Relaxed structures from a DFT study of SiH2F adsorbed on Si-terminated NbSi2(10-12)

They can include metastable forms and reference structures, such as a clean host or a free molecule. Learned potentials proposed many of the starting structures, and made any amorphous part.

A slab (FH2Nb27Si61), relaxed in rev-vdW-DF2 with the first 45 atoms held:
91
Lattice="14.3393 0 0 -4.658 10.7008 0 0 0 22.5" pbc="T T F"
Si 10.837 1.617 6
Si 6.56 2.243 6.037
Si -0.275 5.184 6
Si 9.787 5.81 6.037
Si 2.952 8.751 6
Si -1.325 9.377 6.037
Si 13.782 0.504 6.487
Si 2.67 4.071 6.487
Si 5.897 7.638 6.487
Nb 8.364 0.541 6.881
Si 4.105 1.081 6.863
Nb 11.592 4.108 6.881
Si 7.332 4.648 6.863
Nb 0.479 7.674 6.881
Si 10.559 8.215 6.863
Nb 0.284 2.986 7.313
Nb 3.511 6.553 7.313
Nb 6.738 10.12 7.313
Nb 1.702 0.082 7.744
Nb 4.929 3.648 7.744
Nb 8.156 7.215 7.744
Si 9.119 3.031 7.763
Si -1.993 6.598 7.763
Si 1.234 10.165 7.763
Si 12.238 1.901 8.138
Si 1.126 5.468 8.138
Si 4.353 9.035 8.138
Si 6.803 2.023 8.588
Si 2.526 2.649 8.626
Si 10.03 5.59 8.588
Si 5.753 6.216 8.626
Si -1.082 9.157 8.588
Si 8.981 9.783 8.626
Si 9.748 0.911 9.076
Si -1.364 4.478 9.076
Si 1.863 8.045 9.076
Nb 4.331 0.947 9.47
Si 0.071 1.487 9.451
Nb 7.558 4.514 9.47
Si 3.298 5.054 9.451
Nb 10.785 8.081 9.47
Si 6.525 8.621 9.451
Nb 10.589 3.393 9.901
Nb -0.523 6.96 9.901
Nb 2.704 10.526 9.901
Nb 11.994 0.493 10.305
Si 5.089 3.421 10.325
Nb 0.895 4.059 10.311
Si 8.306 6.987 10.319
Nb 4.12 7.627 10.31
Si -2.795 10.561 10.346
Si 8.226 2.301 10.709
Si 11.448 5.87 10.71
Si 0.329 9.434 10.722
Si 2.749 2.429 11.19
Si 12.839 3.062 11.185
Si 1.712 6.635 11.186
Si 9.167 9.549 11.189
Si 4.95 10.197 11.18
Si 5.947 5.991 11.257
Si 5.722 1.284 11.699
Si 8.944 4.887 11.703
Si -2.174 8.464 11.724
Nb 3.518 4.952 12.041
Nb 6.759 8.511 12.035
Nb 0.34 1.385 12.086
Si 10.465 1.895 12.202
Si -0.668 5.475 12.22
Si 2.579 9.023 12.212
Nb 6.604 3.763 12.405
Nb 9.802 7.324 12.405
Nb 3.314 0.237 12.506
Si 12.294 0.198 12.939
Nb 7.967 0.878 12.865
Si 1.109 3.884 12.919
Nb 11.195 4.443 12.863
Si 4.384 7.362 12.947
Nb 0.078 8.019 12.877
Si 4.283 2.7 13.113
Si 7.43 6.196 13.203
Si -3.821 9.702 13.186
Si 12.761 2.56 13.591
Si 8.93 3.282 13.598
Si 1.729 6.214 13.6
Si -2.195 6.846 13.613
Si 4.916 9.727 13.575
Si 1.054 10.415 13.609
H 2.968 0.277 14.417
Si 1.825 1.473 14.373
H 2.45 2.619 15.124
F 0.88 0.865 15.564

A slab (FH2Nb27Si61), relaxed in rev-vdW-DF2 with the first 45 atoms held:
91
Lattice="14.3393 0 0 -4.658 10.7008 0 0 0 22.5" pbc="T T F"
Si 10.837 1.617 6
Si 6.56 2.243 6.037
Si -0.275 5.184 6
Si 9.787 5.81 6.037
Si 2.952 8.751 6
Si -1.325 9.377 6.037
Si 13.782 0.504 6.487
Si 2.67 4.071 6.487
Si 5.897 7.638 6.487
Nb 8.364 0.541 6.881
Si 4.105 1.081 6.863
Nb 11.592 4.108 6.881
Si 7.332 4.648 6.863
Nb 0.479 7.674 6.881
Si 10.559 8.215 6.863
Nb 0.284 2.986 7.313
Nb 3.511 6.553 7.313
Nb 6.738 10.12 7.313
Nb 1.702 0.082 7.744
Nb 4.929 3.648 7.744
Nb 8.156 7.215 7.744
Si 9.119 3.031 7.763
Si -1.993 6.598 7.763
Si 1.234 10.165 7.763
Si 12.238 1.901 8.138
Si 1.126 5.468 8.138
Si 4.353 9.035 8.138
Si 6.803 2.023 8.588
Si 2.526 2.649 8.626
Si 10.03 5.59 8.588
Si 5.753 6.216 8.626
Si -1.082 9.157 8.588
Si 8.981 9.783 8.626
Si 9.748 0.911 9.076
Si -1.364 4.478 9.076
Si 1.863 8.045 9.076
Nb 4.331 0.947 9.47
Si 0.071 1.487 9.451
Nb 7.558 4.514 9.47
Si 3.298 5.054 9.451
Nb 10.785 8.081 9.47
Si 6.525 8.621 9.451
Nb 10.589 3.393 9.901
Nb -0.523 6.96 9.901
Nb 2.704 10.526 9.901
Nb 12.013 0.486 10.308
Si 5.082 3.425 10.321
Nb 0.893 4.057 10.307
Si 8.317 6.996 10.339
Nb 4.117 7.63 10.307
Si -2.79 10.571 10.316
Si 8.221 2.303 10.709
Si 11.444 5.873 10.72
Si 0.334 9.437 10.71
Si 12.829 3.072 11.18
Si 5.943 5.985 11.21
Si 1.724 6.636 11.174
Si 4.944 10.207 11.185
Si 2.724 2.431 11.254
Si 9.183 9.547 11.305
Si 5.714 1.331 11.706
Si 8.931 4.894 11.716
Si -2.21 8.454 11.753
Nb 0.297 1.4 12.026
Nb 3.536 4.952 12.035
Nb 6.744 8.516 12.031
Si 10.455 1.895 12.205
Si -0.631 5.45 12.19
Si 2.58 9.031 12.21
Nb 3.376 0.204 12.396
Nb 6.583 3.769 12.407
Nb 9.797 7.312 12.488
Si 12.245 0.225 12.944
Nb 7.966 0.888 12.866
Si 1.166 3.787 12.95
Nb 11.195 4.44 12.868
Si 4.382 7.364 12.946
Nb 0.076 8.02 12.862
Si 4.196 2.636 13.205
Si 7.331 6.197 13.193
Si -3.638 9.896 13.239
Si 12.811 2.598 13.577
Si 8.923 3.287 13.602
Si 1.703 6.173 13.568
Si -2.13 6.792 13.598
Si 4.912 9.727 13.584
Si 1.038 10.424 13.59
H 9.387 7.172 14.443
Si 9.902 8.576 14.987
F 8.566 9.155 15.697
H -3.493 8.213 16.076

A slab (FH2Nb27Si61), relaxed in rev-vdW-DF2 with the first 45 atoms held:
91
Lattice="14.3393 0 0 -4.658 10.7008 0 0 0 22.5" pbc="T T F"
Si 10.837 1.617 6
Si 6.56 2.243 6.037
Si -0.275 5.184 6
Si 9.787 5.81 6.037
Si 2.952 8.751 6
Si -1.325 9.377 6.037
Si 13.782 0.504 6.487
Si 2.67 4.071 6.487
Si 5.897 7.638 6.487
Nb 8.364 0.541 6.881
Si 4.105 1.081 6.863
Nb 11.592 4.108 6.881
Si 7.332 4.648 6.863
Nb 0.479 7.674 6.881
Si 10.559 8.215 6.863
Nb 0.284 2.986 7.313
Nb 3.511 6.553 7.313
Nb 6.738 10.12 7.313
Nb 1.702 0.082 7.744
Nb 4.929 3.648 7.744
Nb 8.156 7.215 7.744
Si 9.119 3.031 7.763
Si -1.993 6.598 7.763
Si 1.234 10.165 7.763
Si 12.238 1.901 8.138
Si 1.126 5.468 8.138
Si 4.353 9.035 8.138
Si 6.803 2.023 8.588
Si 2.526 2.649 8.626
Si 10.03 5.59 8.588
Si 5.753 6.216 8.626
Si -1.082 9.157 8.588
Si 8.981 9.783 8.626
Si 9.748 0.911 9.076
Si -1.364 4.478 9.076
Si 1.863 8.045 9.076
Nb 4.331 0.947 9.47
Si 0.071 1.487 9.451
Nb 7.558 4.514 9.47
Si 3.298 5.054 9.451
Nb 10.785 8.081 9.47
Si 6.525 8.621 9.451
Nb 10.589 3.393 9.901
Nb -0.523 6.96 9.901
Nb 2.704 10.526 9.901
Nb 12.005 0.493 10.311
Si 5.089 3.427 10.334
Nb 0.893 4.065 10.308
Si 8.312 6.998 10.32
Nb 4.12 7.626 10.308
Si -2.803 10.56 10.325
Si 8.216 2.301 10.748
Si 11.442 5.877 10.704
Si 0.332 9.437 10.711
Si 2.718 2.43 11.229
Si 12.838 3.067 11.173
Si 1.72 6.634 11.181
Si 4.953 10.194 11.167
Si 5.954 5.995 11.257
Si 9.182 9.566 11.254
Si 5.716 1.32 11.672
Si 8.928 4.905 11.689
Si -2.184 8.466 11.713
Nb 0.307 1.383 12.041
Nb 3.528 4.951 12.03
Nb 6.767 8.512 12.044
Si 10.477 1.888 12.211
Si -0.651 5.465 12.209
Si 2.603 9.004 12.205
Nb 3.359 0.219 12.419
Nb 9.807 7.339 12.409
Nb 6.564 3.747 12.5
Si 12.277 0.243 12.947
Si 1.149 3.792 12.945
Nb 11.203 4.464 12.854
Nb 0.074 8.004 12.861
Nb 7.966 0.899 12.953
Si 4.399 7.337 12.951
Si 4.193 2.663 13.192
Si 7.42 6.204 13.22
Si -3.696 9.771 13.216
Si 1.002 10.355 13.518
Si 12.83 2.631 13.576
Si 8.999 3.351 13.58
Si 1.678 6.149 13.579
Si -2.199 6.868 13.603
Si 4.983 9.75 13.555
H 7.777 1.22 14.851
Si 6.612 2.389 14.852
H 5.553 1.684 15.647
F 7.265 3.337 16.014

A slab (FH2Nb27Si61), relaxed in rev-vdW-DF2 with the first 45 atoms held:
91
Lattice="14.3393 0 0 -4.658 10.7008 0 0 0 22.5" pbc="T T F"
Si 10.837 1.617 6
Si 6.56 2.243 6.037
Si -0.275 5.184 6
Si 9.787 5.81 6.037
Si 2.952 8.751 6
Si -1.325 9.377 6.037
Si 13.782 0.504 6.487
Si 2.67 4.071 6.487
Si 5.897 7.638 6.487
Nb 8.364 0.541 6.881
Si 4.105 1.081 6.863
Nb 11.592 4.108 6.881
Si 7.332 4.648 6.863
Nb 0.479 7.674 6.881
Si 10.559 8.215 6.863
Nb 0.284 2.986 7.313
Nb 3.511 6.553 7.313
Nb 6.738 10.12 7.313
Nb 1.702 0.082 7.744
Nb 4.929 3.648 7.744
Nb 8.156 7.215 7.744
Si 9.119 3.031 7.763
Si -1.993 6.598 7.763
Si 1.234 10.165 7.763
Si 12.238 1.901 8.138
Si 1.126 5.468 8.138
Si 4.353 9.035 8.138
Si 6.803 2.023 8.588
Si 2.526 2.649 8.626
Si 10.03 5.59 8.588
Si 5.753 6.216 8.626
Si -1.082 9.157 8.588
Si 8.981 9.783 8.626
Si 9.748 0.911 9.076
Si -1.364 4.478 9.076
Si 1.863 8.045 9.076
Nb 4.331 0.947 9.47
Si 0.071 1.487 9.451
Nb 7.558 4.514 9.47
Si 3.298 5.054 9.451
Nb 10.785 8.081 9.47
Si 6.525 8.621 9.451
Nb 10.589 3.393 9.901
Nb -0.523 6.96 9.901
Nb 2.704 10.526 9.901
Nb 12.008 0.491 10.308
Si 5.1 3.432 10.344
Nb 0.889 4.066 10.306
Si 8.312 6.99 10.325
Nb 4.121 7.624 10.311
Si -2.805 10.552 10.322
Si 8.206 2.312 10.731
Si 11.442 5.875 10.706
Si 0.332 9.438 10.716
Si 2.706 2.413 11.183
Si 12.841 3.065 11.17
Si 5.945 5.97 11.245
Si 1.718 6.637 11.186
Si 4.962 10.179 11.159
Si 9.18 9.56 11.256
Si 5.694 1.338 11.692
Si 8.922 4.881 11.721
Si -2.184 8.457 11.714
Nb 0.307 1.378 12.036
Nb 3.518 4.951 12.031
Nb 6.763 8.512 12.039
Si 10.476 1.871 12.175
Si -0.65 5.463 12.209
Si 2.605 9.004 12.214
Nb 3.344 0.21 12.411
Nb 9.808 7.329 12.414
Nb 6.579 3.749 12.531
Si 12.273 0.238 12.946
Nb 7.944 0.891 12.883
Si 1.163 3.78 12.943
Nb 11.206 4.452 12.854
Nb 0.072 7.999 12.868
Si 4.398 7.338 12.957
Si 4.037 2.659 13.177
Si 7.409 6.242 13.19
Si -3.691 9.769 13.212
Si 1.018 10.364 13.524
Si 12.842 2.623 13.569
Si 9.041 3.261 13.59
Si 1.663 6.136 13.584
Si -2.196 6.861 13.606
Si 4.934 9.745 13.563
H 6.373 3.672 14.485
Si 6.82 2.173 14.91
F 5.436 1.728 15.681
H 7.67 2.579 16.076

A slab (FH2Nb27Si61), relaxed in rev-vdW-DF2 with the first 45 atoms held:
91
Lattice="14.3393 0 0 -4.658 10.7008 0 0 0 22.5" pbc="T T F"
Si 10.837 1.617 6
Si 6.56 2.243 6.037
Si -0.275 5.184 6
Si 9.787 5.81 6.037
Si 2.952 8.751 6
Si -1.325 9.377 6.037
Si 13.782 0.504 6.487
Si 2.67 4.071 6.487
Si 5.897 7.638 6.487
Nb 8.364 0.541 6.881
Si 4.105 1.081 6.863
Nb 11.592 4.108 6.881
Si 7.332 4.648 6.863
Nb 0.479 7.674 6.881
Si 10.559 8.215 6.863
Nb 0.284 2.986 7.313
Nb 3.511 6.553 7.313
Nb 6.738 10.12 7.313
Nb 1.702 0.082 7.744
Nb 4.929 3.648 7.744
Nb 8.156 7.215 7.744
Si 9.119 3.031 7.763
Si -1.993 6.598 7.763
Si 1.234 10.165 7.763
Si 12.238 1.901 8.138
Si 1.126 5.468 8.138
Si 4.353 9.035 8.138
Si 6.803 2.023 8.588
Si 2.526 2.649 8.626
Si 10.03 5.59 8.588
Si 5.753 6.216 8.626
Si -1.082 9.157 8.588
Si 8.981 9.783 8.626
Si 9.748 0.911 9.076
Si -1.364 4.478 9.076
Si 1.863 8.045 9.076
Nb 4.331 0.947 9.47
Si 0.071 1.487 9.451
Nb 7.558 4.514 9.47
Si 3.298 5.054 9.451
Nb 10.785 8.081 9.47
Si 6.525 8.621 9.451
Nb 10.589 3.393 9.901
Nb -0.523 6.96 9.901
Nb 2.704 10.526 9.901
Nb 12.004 0.494 10.313
Si 5.086 3.433 10.318
Nb 0.895 4.064 10.314
Si 8.305 6.988 10.315
Nb 4.116 7.627 10.308
Si -2.797 10.559 10.32
Si 8.218 2.305 10.709
Si 11.446 5.854 10.702
Si 0.336 9.441 10.729
Si 12.837 3.068 11.186
Si 1.719 6.641 11.171
Si 9.176 9.569 11.234
Si 4.951 10.198 11.177
Si 2.724 2.441 11.255
Si 5.953 6.003 11.259
Si 5.719 1.343 11.681
Si 8.932 4.894 11.709
Si -2.147 8.456 11.73
Nb 0.313 1.388 12.033
Nb 3.537 4.948 12.028
Nb 6.769 8.516 12.034
Si 10.454 1.884 12.206
Si -0.668 5.483 12.218
Si 2.569 9.041 12.211
Nb 3.353 0.221 12.403
Nb 6.583 3.776 12.403
Nb 9.791 7.352 12.394
Nb 11.184 4.421 12.848
Nb 7.964 0.879 12.863
Si 4.379 7.368 12.938
Nb 0.118 8.037 12.929
Si 12.273 0.202 12.955
Si 1.131 3.782 12.959
Si 4.214 2.644 13.195
Si 7.442 6.211 13.202
Si -3.713 9.799 13.187
Si 1.717 6.118 13.541
Si 12.756 2.538 13.575
Si 8.91 3.287 13.594
Si -2.309 6.778 13.605
Si 4.931 9.737 13.575
Si 1.032 10.51 13.594
H 0.23 8.36 14.895
Si -1.13 7.709 15.389
F -1.883 8.934 16.121
H -0.69 6.76 16.443
